Relaxed structures from a DFT study of hexafluorobutadiene adsorbed on hydroxylated bixbyite Y2O3(111), with 3.1 bridging OH per nm²

They can include metastable forms and reference structures, such as a clean host or a free molecule. Learned potentials proposed many of the starting structures, and made any amorphous part.

A slab (C4F6H12O78Y48), relaxed in r2SCAN+rVV10 with the first 49 atoms held:
148
Lattice="14.9658 0 0 -7.4829 12.9608 0 0 0 32" pbc="T T F"
H -1.825 3.313 5.002
H 5.525 9.718 5.001
H -3.696 12.884 5
H 0.259 6.599 5.153
H -1.896 9.438 5.152
H 1.629 9.884 5.155
O -1.912 3.443 5.949
O 5.454 9.578 5.948
O -3.539 12.895 5.947
O 0.044 6.606 6.089
O -1.782 9.615 6.089
O 1.737 9.692 6.09
O 3.625 6.319 6.573
O -3.821 6.657 6.573
O 0.195 12.936 6.573
O 10.947 0.073 6.771
O 9.253 3.142 6.771
O 2.075 3.438 6.77
O 5.58 3.372 6.772
O 7.615 6.438 6.772
O 9.425 9.44 6.77
Y -1.958 5.545 7.085
Y 3.656 8.487 7.086
Y -1.699 11.879 7.085
Y 3.739 2.058 7.239
Y 7.326 2.067 7.162
Y 11.31 2.204 7.24
Y 9.509 5.306 7.162
Y 5.612 5.577 7.162
Y 7.397 8.688 7.24
Y 1.765 5.472 7.426
Y -0.001 8.637 7.362
Y -3.624 8.691 7.426
Y 1.857 11.748 7.427
Y 0.221 2.395 7.503
Y -5.519 11.567 7.505
Y 5.295 11.95 7.504
O 1.839 0.818 7.775
O 13.335 1.179 7.775
O 7.274 10.954 7.776
O 5.481 0.798 8.087
O 11.531 4.343 8.086
O -0.264 4.528 8.118
O 5.435 7.81 8.087
O 3.69 10.464 8.118
O -3.429 10.92 8.118
O -1.657 7.545 8.301
O 1.773 7.75 8.301
O -0.12 10.617 8.302
O 7.569 2.316 9.306
O 5.702 5.242 9.306
O 9.171 5.391 9.302
O 11.029 1.925 9.474
O 3.638 2.441 9.479
O 7.777 8.584 9.476
O 2.046 5.157 9.641
O -4.04 8.607 9.64
O 1.977 12.155 9.647
O 0.235 2.14 9.735
O -5.723 11.68 9.739
O 5.495 12.078 9.736
Y 2.098 0.942 10.092
Y 13.095 1.338 10.109
Y 7.249 10.665 10.116
Y 5.619 1.356 10.189
Y 10.999 4.191 10.187
Y 5.837 7.424 10.188
Y 0.012 4.322 10.324
Y -3.722 10.77 10.331
Y 3.713 10.792 10.338
Y 7.484 4.324 10.358
Y 9.133 1.226 10.47
Y 3.969 4.452 10.487
Y 1.872 7.307 10.544
Y 9.344 7.293 10.477
Y -2.099 7.658 10.518
Y 0.202 10.947 10.555
O -0.217 6.472 10.913
O 1.935 9.535 10.943
O -1.743 9.866 10.89
O 4.032 0.026 11.027
O 12.938 3.465 11.005
O 5.487 9.462 11.007
O 7.177 0.097 11.227
O 11.308 6.182 11.177
O 3.944 6.704 11.183
O 5.782 3.241 11.384
O 9.28 3.393 11.384
O 7.388 6.331 11.387
O 13.199 0.859 12.347
O 7.634 10.988 12.347
O 1.657 1.075 12.363
O 0.292 4.109 12.53
O 3.761 11.132 12.536
O 9.566 0.837 12.572
O 3.438 4.289 12.591
O 9.475 7.845 12.562
O -3.987 10.693 12.57
O 1.646 7.453 12.835
O -1.834 7.757 12.821
O 0.136 10.74 12.856
Y -1.748 3.156 13.214
Y -0.188 6.233 13.168
Y 2.124 9.661 13.221
Y -1.972 9.866 13.192
Y 5.609 9.851 13.213
Y -3.992 12.94 13.166
Y 7.467 12.942 13.31
Y 7.73 0.007 13.429
Y 3.647 6.446 13.421
Y -3.745 6.568 13.43
Y 9.383 3.087 13.538
Y 5.464 3.344 13.53
Y 7.64 6.583 13.539
Y 11.356 0.14 13.575
Y 1.957 3.104 13.589
Y 9.193 9.708 13.582
O 7.376 2.215 13.873
O -2.061 5.186 13.861
O 9.388 5.272 13.912
O 5.711 5.506 13.909
O 3.996 8.579 13.862
O 3.835 1.943 14.046
O 11.367 2.314 14.081
O 7.282 8.679 14.078
O -2.004 12.137 14.183
O -0.036 2.032 14.561
O -3.95 8.638 14.636
O 5.749 11.896 14.567
O -5.702 11.986 14.559
O 1.873 5.212 14.694
O 2.099 11.978 14.653
F 0.593 9.037 15.21
C -1.728 11.82 15.446
H -0.257 2.046 15.497
H -3.576 8.824 15.506
H 5.833 11.682 15.5
H -5.501 12.144 15.486
H 1.773 5.378 15.635
H 1.864 11.872 15.578
C -1.425 10.353 15.702
F -0.556 12.644 15.783
C -0.106 9.967 16.067
F -2.699 12.289 16.281
F -2.379 9.844 16.653
C 0.595 10.222 17.165
F 1.768 9.7 17.472
F 0.184 11.036 18.106

A slab (C4F6H12O78Y48), relaxed in r2SCAN+rVV10 with the first 49 atoms held:
148
Lattice="14.9658 0 0 -7.4829 12.9608 0 0 0 32" pbc="T T F"
H -1.825 3.313 5.002
H 5.525 9.718 5.001
H -3.696 12.884 5
H 0.259 6.599 5.153
H -1.896 9.438 5.152
H 1.629 9.884 5.155
O -1.912 3.443 5.949
O 5.454 9.578 5.948
O -3.539 12.895 5.947
O 0.044 6.606 6.089
O -1.782 9.615 6.089
O 1.737 9.692 6.09
O 3.625 6.319 6.573
O -3.821 6.657 6.573
O 0.195 12.936 6.573
O 10.947 0.073 6.771
O 9.253 3.142 6.771
O 2.075 3.438 6.77
O 5.58 3.372 6.772
O 7.615 6.438 6.772
O 9.425 9.44 6.77
Y -1.958 5.545 7.085
Y 3.656 8.487 7.086
Y -1.699 11.879 7.085
Y 3.739 2.058 7.239
Y 7.326 2.067 7.162
Y 11.31 2.204 7.24
Y 9.509 5.306 7.162
Y 5.612 5.577 7.162
Y 7.397 8.688 7.24
Y 1.765 5.472 7.426
Y -0.001 8.637 7.362
Y -3.624 8.691 7.426
Y 1.857 11.748 7.427
Y 0.221 2.395 7.503
Y -5.519 11.567 7.505
Y 5.295 11.95 7.504
O 1.839 0.818 7.775
O 13.335 1.179 7.775
O 7.274 10.954 7.776
O 5.481 0.798 8.087
O 11.531 4.343 8.086
O -0.264 4.528 8.118
O 5.435 7.81 8.087
O 3.69 10.464 8.118
O -3.429 10.92 8.118
O -1.657 7.545 8.301
O 1.773 7.75 8.301
O -0.12 10.617 8.302
O 7.569 2.311 9.308
O 5.701 5.241 9.305
O 9.171 5.387 9.302
O 11.028 1.924 9.473
O 3.637 2.441 9.477
O 7.778 8.584 9.473
O 2.044 5.157 9.641
O -4.037 8.611 9.643
O 1.977 12.154 9.646
O 0.233 2.142 9.733
O -5.723 11.679 9.739
O 5.498 12.079 9.734
Y 2.095 0.943 10.088
Y 13.094 1.338 10.11
Y 7.251 10.664 10.115
Y 5.617 1.353 10.189
Y 10.999 4.192 10.187
Y 5.838 7.423 10.187
Y 0.007 4.323 10.322
Y -3.719 10.771 10.34
Y 3.719 10.797 10.33
Y 7.483 4.322 10.358
Y 9.135 1.224 10.47
Y 3.968 4.451 10.486
Y 1.871 7.304 10.541
Y 9.345 7.292 10.471
Y -2.098 7.669 10.527
Y 0.198 10.941 10.555
O -0.22 6.475 10.913
O 1.941 9.537 10.934
O -1.743 9.874 10.909
O 4.024 0.027 11.023
O 12.936 3.463 11.005
O 5.488 9.461 11.004
O 7.177 0.085 11.227
O 11.314 6.186 11.174
O 3.944 6.706 11.18
O 5.778 3.239 11.382
O 9.281 3.389 11.384
O 7.387 6.328 11.383
O 13.193 0.858 12.349
O 7.632 10.99 12.345
O 1.642 1.083 12.355
O 0.285 4.111 12.526
O 9.466 7.844 12.549
O 3.768 11.136 12.527
O 9.569 0.829 12.573
O 3.432 4.297 12.588
O -3.976 10.693 12.586
O 1.645 7.459 12.83
O -1.826 7.771 12.841
O 0.141 10.719 12.88
Y -1.752 3.155 13.214
Y -0.188 6.23 13.164
Y 2.15 9.667 13.19
Y -1.962 9.879 13.239
Y 5.618 9.852 13.21
Y -4.01 12.95 13.159
Y 7.463 12.943 13.312
Y 7.734 -0.001 13.425
Y 3.648 6.446 13.417
Y -3.749 6.565 13.431
Y 9.381 3.084 13.538
Y 5.461 3.341 13.529
Y 7.639 6.581 13.535
Y 11.358 0.137 13.581
Y 1.95 3.11 13.586
Y 9.194 9.702 13.58
O 7.375 2.21 13.867
O -2.062 5.186 13.857
O 9.386 5.268 13.904
O 5.709 5.505 13.904
O 3.999 8.581 13.858
O 3.82 1.956 14.034
O 11.364 2.31 14.084
O 7.281 8.676 14.074
O -2.02 12.217 14.148
O -0.042 2.036 14.56
O -3.993 8.588 14.633
O 5.748 11.892 14.567
O -5.71 11.987 14.556
O 1.856 5.224 14.689
O 2.107 11.94 14.66
F 0.672 8.798 15.263
C -1.797 11.981 15.437
H -0.258 2.048 15.496
H -3.652 8.839 15.5
H 5.833 11.678 15.5
H -5.496 12.133 15.483
H 1.768 5.373 15.634
H 1.883 11.869 15.592
F -0.527 12.647 15.739
C -1.659 10.508 15.807
F -2.7 12.655 16.21
C 0.499 9.474 16.415
F -2.875 10.175 16.534
C -0.557 10.231 16.697
F 1.548 9.294 17.187
F -0.524 10.785 17.948

A slab (C4F6H12O78Y48), relaxed in r2SCAN+rVV10 with the first 49 atoms held:
148
Lattice="14.9658 0 0 -7.4829 12.9608 0 0 0 32" pbc="T T F"
H -1.825 3.313 5.002
H 5.525 9.718 5.001
H -3.696 12.884 5
H 0.259 6.599 5.153
H -1.896 9.438 5.152
H 1.629 9.884 5.155
O -1.912 3.443 5.949
O 5.454 9.578 5.948
O -3.539 12.895 5.947
O 0.044 6.606 6.089
O -1.782 9.615 6.089
O 1.737 9.692 6.09
O 3.625 6.319 6.573
O -3.821 6.657 6.573
O 0.195 12.936 6.573
O 10.947 0.073 6.771
O 9.253 3.142 6.771
O 2.075 3.438 6.77
O 5.58 3.372 6.772
O 7.615 6.438 6.772
O 9.425 9.44 6.77
Y -1.958 5.545 7.085
Y 3.656 8.487 7.086
Y -1.699 11.879 7.085
Y 3.739 2.058 7.239
Y 7.326 2.067 7.162
Y 11.31 2.204 7.24
Y 9.509 5.306 7.162
Y 5.612 5.577 7.162
Y 7.397 8.688 7.24
Y 1.765 5.472 7.426
Y -0.001 8.637 7.362
Y -3.624 8.691 7.426
Y 1.857 11.748 7.427
Y 0.221 2.395 7.503
Y -5.519 11.567 7.505
Y 5.295 11.95 7.504
O 1.839 0.818 7.775
O 13.335 1.179 7.775
O 7.274 10.954 7.776
O 5.481 0.798 8.087
O 11.531 4.343 8.086
O -0.264 4.528 8.118
O 5.435 7.81 8.087
O 3.69 10.464 8.118
O -3.429 10.92 8.118
O -1.657 7.545 8.301
O 1.773 7.75 8.301
O -0.12 10.617 8.302
O 7.584 2.301 9.319
O 5.702 5.217 9.311
O 9.171 5.384 9.309
O 11.027 1.931 9.49
O 3.652 2.447 9.486
O 7.781 8.573 9.473
O 2.053 5.15 9.64
O -4.046 8.601 9.633
O 2 12.148 9.65
O 0.214 2.154 9.735
O -5.745 11.688 9.723
O 5.509 12.089 9.744
Y 2.092 0.947 10.108
Y 13.075 1.337 10.136
Y 7.251 10.66 10.108
Y 5.641 1.305 10.211
Y 10.992 4.192 10.175
Y 5.836 7.416 10.188
Y 0.018 4.335 10.3
Y -3.753 10.792 10.315
Y 3.731 10.793 10.324
Y 7.485 4.308 10.353
Y 9.127 1.184 10.54
Y 3.97 4.434 10.478
Y 1.884 7.31 10.535
Y 9.341 7.293 10.485
Y -2.111 7.692 10.52
Y 0.215 10.933 10.554
O -0.22 6.496 10.895
O 1.976 9.521 10.913
O -1.772 9.905 10.9
O 3.999 0.025 10.984
O 12.942 3.488 11.008
O 5.49 9.448 10.986
O 7.227 0.055 11.202
O 11.311 6.188 11.173
O 3.938 6.684 11.177
O 9.277 3.388 11.404
O 7.388 6.322 11.384
O 5.842 3.19 11.475
O 1.59 1.114 12.341
O 7.611 10.989 12.332
O 13.092 0.946 12.449
O 0.295 4.142 12.523
O -4.102 10.651 12.501
O 3.804 11.141 12.513
O 3.442 4.258 12.587
O 9.477 7.832 12.584
O 9.588 0.914 12.683
O -1.853 7.795 12.825
O 1.64 7.446 12.855
O 0.164 10.562 12.865
Y -0.219 6.29 13.124
Y -2.03 10.006 13.148
Y -1.611 3.204 13.164
Y 2.201 9.646 13.194
Y 5.642 9.824 13.206
Y -3.91 12.892 13.187
Y 7.431 12.948 13.306
Y 3.631 6.442 13.426
Y -3.736 6.593 13.405
Y 9.419 3.08 13.529
Y 7.639 6.571 13.532
Y 1.932 3.059 13.604
Y 5.299 3.41 13.554
Y 9.164 9.731 13.575
Y 0.141 12.653 13.647
O -1.992 12.148 13.688
Y 3.763 12.933 13.735
O -2.063 5.198 13.801
O 4.034 8.538 13.834
O 9.392 5.241 13.867
O 5.686 5.521 13.886
O 3.776 1.962 14.095
O 7.29 8.649 14.071
O 7.382 2.224 14.263
O 11.462 2.701 14.476
O 5.796 11.765 14.522
O -5.726 11.984 14.546
O -0.022 2.05 14.566
O 2.225 11.508 14.614
O 1.95 5.175 14.713
O -3.874 8.753 14.659
H -0.34 2.042 15.475
C 7.683 2.57 15.499
H 1.8 11.729 15.459
H 5.792 11.691 15.48
H -5.609 12.172 15.481
H -3.712 8.77 15.606
F 12.248 0.995 15.706
C 11.284 2.135 15.669
H 1.85 5.308 15.66
F 0.037 12.516 15.708
C 9.937 1.506 15.816
F 6.713 3.36 16.034
C 8.852 2.414 16.167
F 11.798 2.92 16.665
F 10.028 0.506 16.829
F 8.897 3.059 17.379

A slab (C4F6H12O78Y48), relaxed in r2SCAN+rVV10 with the first 49 atoms held:
148
Lattice="14.9658 0 0 -7.4829 12.9608 0 0 0 32" pbc="T T F"
H -1.825 3.313 5.002
H 5.525 9.718 5.001
H -3.696 12.884 5
H 0.259 6.599 5.153
H -1.896 9.438 5.152
H 1.629 9.884 5.155
O -1.912 3.443 5.949
O 5.454 9.578 5.948
O -3.539 12.895 5.947
O 0.044 6.606 6.089
O -1.782 9.615 6.089
O 1.737 9.692 6.09
O 3.625 6.319 6.573
O -3.821 6.657 6.573
O 0.195 12.936 6.573
O 10.947 0.073 6.771
O 9.253 3.142 6.771
O 2.075 3.438 6.77
O 5.58 3.372 6.772
O 7.615 6.438 6.772
O 9.425 9.44 6.77
Y -1.958 5.545 7.085
Y 3.656 8.487 7.086
Y -1.699 11.879 7.085
Y 3.739 2.058 7.239
Y 7.326 2.067 7.162
Y 11.31 2.204 7.24
Y 9.509 5.306 7.162
Y 5.612 5.577 7.162
Y 7.397 8.688 7.24
Y 1.765 5.472 7.426
Y -0.001 8.637 7.362
Y -3.624 8.691 7.426
Y 1.857 11.748 7.427
Y 0.221 2.395 7.503
Y -5.519 11.567 7.505
Y 5.295 11.95 7.504
O 1.839 0.818 7.775
O 13.335 1.179 7.775
O 7.274 10.954 7.776
O 5.481 0.798 8.087
O 11.531 4.343 8.086
O -0.264 4.528 8.118
O 5.435 7.81 8.087
O 3.69 10.464 8.118
O -3.429 10.92 8.118
O -1.657 7.545 8.301
O 1.773 7.75 8.301
O -0.12 10.617 8.302
O 7.6 2.284 9.318
O 5.697 5.239 9.3
O 9.173 5.386 9.304
O 11.025 1.931 9.492
O 3.645 2.436 9.477
O 7.78 8.574 9.474
O 2.045 5.158 9.634
O -4.044 8.598 9.636
O 0.223 2.145 9.736
O -5.737 11.684 9.728
O 5.505 12.085 9.747
O 2.001 12.157 9.663
Y 2.102 0.94 10.116
Y 13.084 1.336 10.12
Y 7.252 10.655 10.114
Y 5.629 1.329 10.196
Y 10.985 4.194 10.185
Y 5.835 7.417 10.19
Y 0.022 4.331 10.297
Y 7.471 4.311 10.335
Y -3.749 10.783 10.321
Y 3.735 10.782 10.329
Y 9.152 1.21 10.55
Y 3.968 4.437 10.479
Y 1.881 7.304 10.539
Y 9.34 7.29 10.485
Y -2.11 7.679 10.53
Y 0.222 10.925 10.539
O -0.221 6.486 10.906
O 1.971 9.52 10.912
O -1.767 9.893 10.896
O 4.035 0.014 11.008
O 12.944 3.478 10.985
O 5.49 9.451 10.999
O 7.234 0.07 11.228
O 11.31 6.185 11.18
O 3.939 6.694 11.185
O 5.778 3.229 11.373
O 9.252 3.403 11.407
O 7.388 6.316 11.383
O 1.626 1.097 12.341
O 7.632 10.97 12.328
O 13.101 0.94 12.431
O 0.28 4.114 12.514
O -4.059 10.648 12.522
O 3.772 11.102 12.54
O 3.418 4.269 12.572
O 9.483 7.822 12.582
O 9.621 0.956 12.727
O 0.152 10.619 12.801
O 1.629 7.46 12.851
O -1.841 7.789 12.857
Y -1.619 3.176 13.134
Y -0.203 6.26 13.138
Y -1.994 9.998 13.145
Y 2.156 9.661 13.189
Y 5.639 9.807 13.236
Y -3.879 12.887 13.219
Y 7.462 12.929 13.305
Y 3.635 6.424 13.428
Y -3.754 6.576 13.421
Y 9.176 3.06 13.541
Y 5.393 3.333 13.523
Y 7.631 6.554 13.538
Y 0.071 12.845 13.458
Y 1.953 3.055 13.587
Y 9.173 9.717 13.575
Y 3.839 12.929 13.69
O -2.077 5.159 13.771
O 7.264 2.179 13.87
O 9.378 5.238 13.93
O 5.696 5.489 13.903
O 3.999 8.548 13.864
O -1.956 12.131 13.872
O 3.791 1.95 14.092
O 7.295 8.632 14.072
O -0.034 2.027 14.541
O 11.423 2.573 14.502
O 5.889 11.749 14.487
O -5.688 11.978 14.538
O 1.873 11.704 14.582
O 1.874 5.197 14.677
O -3.901 8.717 14.678
H 5.53 11.927 15.371
H -0.247 2.104 15.479
H 2.177 11.862 15.485
H -5.635 12.157 15.481
H 1.742 5.322 15.62
H -3.746 8.711 15.627
C 11.088 2.673 15.74
F 11.479 0.009 15.804
F 9.793 2.242 15.946
F -2.963 5.951 16.236
F -0.797 5.838 16.323
C -1.927 5.161 16.431
C 11.725 3.155 16.823
C -2.013 3.88 16.771
F -0.819 3.256 17.082
F 11.128 3.019 18.039

A slab (C4F6H12O78Y48), relaxed in r2SCAN+rVV10 with the first 49 atoms held:
148
Lattice="14.9658 0 0 -7.4829 12.9608 0 0 0 32" pbc="T T F"
H -1.825 3.313 5.002
H 5.525 9.718 5.001
H -3.696 12.884 5
H 0.259 6.599 5.153
H -1.896 9.438 5.152
H 1.629 9.884 5.155
O -1.912 3.443 5.949
O 5.454 9.578 5.948
O -3.539 12.895 5.947
O 0.044 6.606 6.089
O -1.782 9.615 6.089
O 1.737 9.692 6.09
O 3.625 6.319 6.573
O -3.821 6.657 6.573
O 0.195 12.936 6.573
O 10.947 0.073 6.771
O 9.253 3.142 6.771
O 2.075 3.438 6.77
O 5.58 3.372 6.772
O 7.615 6.438 6.772
O 9.425 9.44 6.77
Y -1.958 5.545 7.085
Y 3.656 8.487 7.086
Y -1.699 11.879 7.085
Y 3.739 2.058 7.239
Y 7.326 2.067 7.162
Y 11.31 2.204 7.24
Y 9.509 5.306 7.162
Y 5.612 5.577 7.162
Y 7.397 8.688 7.24
Y 1.765 5.472 7.426
Y -0.001 8.637 7.362
Y -3.624 8.691 7.426
Y 1.857 11.748 7.427
Y 0.221 2.395 7.503
Y -5.519 11.567 7.505
Y 5.295 11.95 7.504
O 1.839 0.818 7.775
O 13.335 1.179 7.775
O 7.274 10.954 7.776
O 5.481 0.798 8.087
O 11.531 4.343 8.086
O -0.264 4.528 8.118
O 5.435 7.81 8.087
O 3.69 10.464 8.118
O -3.429 10.92 8.118
O -1.657 7.545 8.301
O 1.773 7.75 8.301
O -0.12 10.617 8.302
O 7.568 2.329 9.296
O 5.705 5.237 9.296
O 9.16 5.386 9.293
O 11.044 1.934 9.474
O 3.633 2.428 9.474
O 7.768 8.592 9.466
O 2.035 5.14 9.645
O -4.047 8.61 9.639
O 2.011 12.152 9.641
O -5.724 11.666 9.746
O 0.234 2.17 9.751
O 5.493 12.085 9.75
Y 2.103 0.928 10.11
Y 13.101 1.341 10.099
Y 7.246 10.668 10.117
Y 5.618 1.335 10.185
Y 10.982 4.189 10.18
Y 5.837 7.427 10.178
Y 7.473 4.316 10.359
Y 0.011 4.36 10.364
Y 9.315 7.293 10.437
Y -3.716 10.771 10.366
Y 3.712 10.79 10.367
Y 9.132 1.229 10.463
Y 3.981 4.422 10.464
Y 1.895 7.262 10.515
Y -2.143 7.683 10.518
Y 0.254 10.968 10.526
O -0.241 6.541 10.925
O 1.961 9.465 10.933
O -1.692 9.888 10.934
O 12.942 3.491 11.029
O 5.474 9.468 11.017
O -3.452 12.958 11.02
O 3.98 6.672 11.148
O 7.202 0.107 11.153
O 11.26 6.17 11.172
O 5.776 3.226 11.379
O 9.27 3.406 11.378
O 7.378 6.334 11.375
O 1.627 1.096 12.335
O 7.609 10.987 12.349
O 13.214 0.904 12.362
O 9.57 0.884 12.546
O 9.412 7.868 12.522
O 3.422 4.256 12.559
O -3.978 10.588 12.595
O 3.69 11.116 12.605
O 0.236 4.245 12.652
O 1.732 7.269 12.802
O -2.042 7.759 12.786
O 0.319 10.813 12.77
Y -1.704 3.068 13.168
Y -0.255 6.494 13.194
Y 2.061 9.489 13.196
Y 5.572 9.864 13.226
Y -1.733 9.981 13.19
Y -3.813 12.821 13.229
Y 7.491 12.932 13.308
Y 7.604 0.013 13.423
Y 3.751 6.4 13.365
Y 11.048 6.667 13.377
Y 1.974 3.003 13.52
Y 9.363 3.067 13.526
Y 5.448 3.304 13.533
Y 7.607 6.586 13.532
Y 11.28 0.16 13.603
Y 9.154 9.726 13.583
O 4 8.525 13.839
O 7.354 2.243 13.888
O 9.356 5.275 13.906
O 5.737 5.466 13.891
O -1.885 12.117 13.874
O 3.823 1.916 14.053
O 11.399 2.385 14.072
O -2.163 5.209 14.102
O 7.238 8.677 14.072
F -0.037 8.65 14.308
O -0.02 2.013 14.55
O 5.732 11.911 14.566
O -5.692 11.97 14.565
O -4.272 8.479 14.841
O 1.964 12.491 14.86
H -2.281 5.01 15.038
O 2.395 4.995 14.977
H -0.161 2.105 15.496
F 0.347 5.839 15.477
H 5.829 11.719 15.502
H -5.566 12.16 15.498
H -4.074 8.497 15.778
H 1.877 12.193 15.767
C 1.635 5.295 15.949
F 1.95 9.701 15.951
F 1.2 4.186 16.664
C 1.381 8.781 16.738
C 2.147 6.329 16.935
C 1.85 7.593 16.936
F 0.341 9.321 17.329
F 3.039 5.787 17.773

A slab (H12O78Y48), relaxed in r2SCAN+rVV10 with the first 49 atoms held:
138
Lattice="14.9658 0 0 -7.4829 12.9608 0 0 0 28" pbc="T T F"
H -1.825 3.313 5.002
H 5.525 9.718 5.001
H -3.696 12.884 5
H 0.259 6.599 5.153
H -1.896 9.438 5.152
H 1.629 9.884 5.155
O -1.912 3.443 5.949
O 5.454 9.578 5.948
O -3.539 12.895 5.947
O 0.044 6.606 6.089
O -1.782 9.615 6.089
O 1.737 9.692 6.09
O 3.625 6.319 6.573
O -3.821 6.657 6.573
O 0.195 12.936 6.573
O 10.947 0.073 6.771
O 9.253 3.142 6.771
O 2.075 3.438 6.77
O 5.58 3.372 6.772
O 7.615 6.438 6.772
O 9.425 9.44 6.77
Y -1.958 5.545 7.085
Y 3.656 8.487 7.086
Y -1.699 11.879 7.085
Y 3.739 2.058 7.239
Y 7.326 2.067 7.162
Y 11.31 2.204 7.24
Y 9.509 5.306 7.162
Y 5.612 5.577 7.162
Y 7.397 8.688 7.24
Y 1.765 5.472 7.426
Y -0.001 8.637 7.362
Y -3.624 8.691 7.426
Y 1.857 11.748 7.427
Y 0.221 2.395 7.503
Y -5.519 11.567 7.505
Y 5.295 11.95 7.504
O 1.839 0.818 7.775
O 13.335 1.179 7.775
O 7.274 10.954 7.776
O 5.481 0.798 8.087
O 11.531 4.343 8.086
O -0.264 4.528 8.118
O 5.435 7.81 8.087
O 3.69 10.464 8.118
O -3.429 10.92 8.118
O -1.657 7.545 8.301
O 1.773 7.75 8.301
O -0.12 10.617 8.302
O 7.577 2.317 9.306
O 5.709 5.246 9.306
O 9.178 5.402 9.309
O 11.021 1.929 9.473
O 3.642 2.441 9.475
O 7.779 8.581 9.479
O 2.039 5.152 9.639
O 1.989 12.162 9.639
O 0.221 2.151 9.73
O -4.023 8.591 9.654
O -5.732 11.675 9.737
O 5.51 12.086 9.731
Y 2.101 0.947 10.127
Y 13.094 1.337 10.081
Y 7.253 10.662 10.114
Y 5.612 1.345 10.188
Y 10.978 4.189 10.181
Y 5.817 7.418 10.2
Y 0.011 4.335 10.318
Y -3.739 10.784 10.333
Y 3.734 10.81 10.32
Y 7.473 4.319 10.36
Y 9.124 1.218 10.491
Y 3.972 4.446 10.483
Y 1.884 7.312 10.525
Y 9.335 7.302 10.471
Y 0.224 10.941 10.534
Y -2.071 7.658 10.57
O -0.196 6.475 10.945
O 1.975 9.551 10.892
O -1.743 9.878 10.93
O 4.031 0.018 11.014
O 12.91 3.463 10.996
O 5.483 9.465 11.007
O 7.19 0.067 11.191
O 11.323 6.176 11.229
O 3.925 6.699 11.18
O 5.799 3.226 11.386
O 9.271 3.4 11.397
O 7.386 6.335 11.398
O 1.629 1.074 12.337
O 13.181 0.881 12.351
O 7.615 10.976 12.351
O 0.178 4.082 12.525
O -4.046 10.647 12.543
O 3.778 11.161 12.526
O 9.537 0.847 12.598
O 3.475 4.261 12.56
O 9.474 7.858 12.572
O 1.626 7.552 12.794
O -1.842 7.75 12.934
O 0.191 10.662 12.856
Y -1.741 3.024 13.128
Y 2.18 9.684 13.142
Y 5.604 9.842 13.221
Y -1.962 10.012 13.154
Y -3.885 12.939 13.225
Y -0.004 6.2 13.252
Y -7.46 12.953 13.291
Y -3.824 6.677 13.405
Y 0.068 12.917 13.426
Y 9.342 3.06 13.541
Y 5.427 3.332 13.542
Y 3.546 6.396 13.48
Y 11.301 0.139 13.591
Y 7.595 6.562 13.556
Y 9.154 9.746 13.573
Y 1.931 3.25 13.668
O 7.349 2.2 13.924
O 9.403 5.287 13.942
O 5.693 5.49 13.943
O 3.985 8.583 13.877
O -1.958 12.15 13.872
O 3.78 1.993 14.119
O 11.369 2.349 14.103
O 7.271 8.663 14.086
O -2.092 5.142 14.165
O 1.756 5.322 14.428
O -0.08 2.019 14.557
O 5.732 11.898 14.564
O -5.706 11.978 14.573
O -4.001 8.695 14.737
O 2.02 12.003 14.708
H -2.352 4.838 15.042
H -0.319 2.019 15.487
H 5.839 11.693 15.496
H -5.578 12.179 15.504
H -3.84 8.709 15.684
H 1.952 11.839 15.652
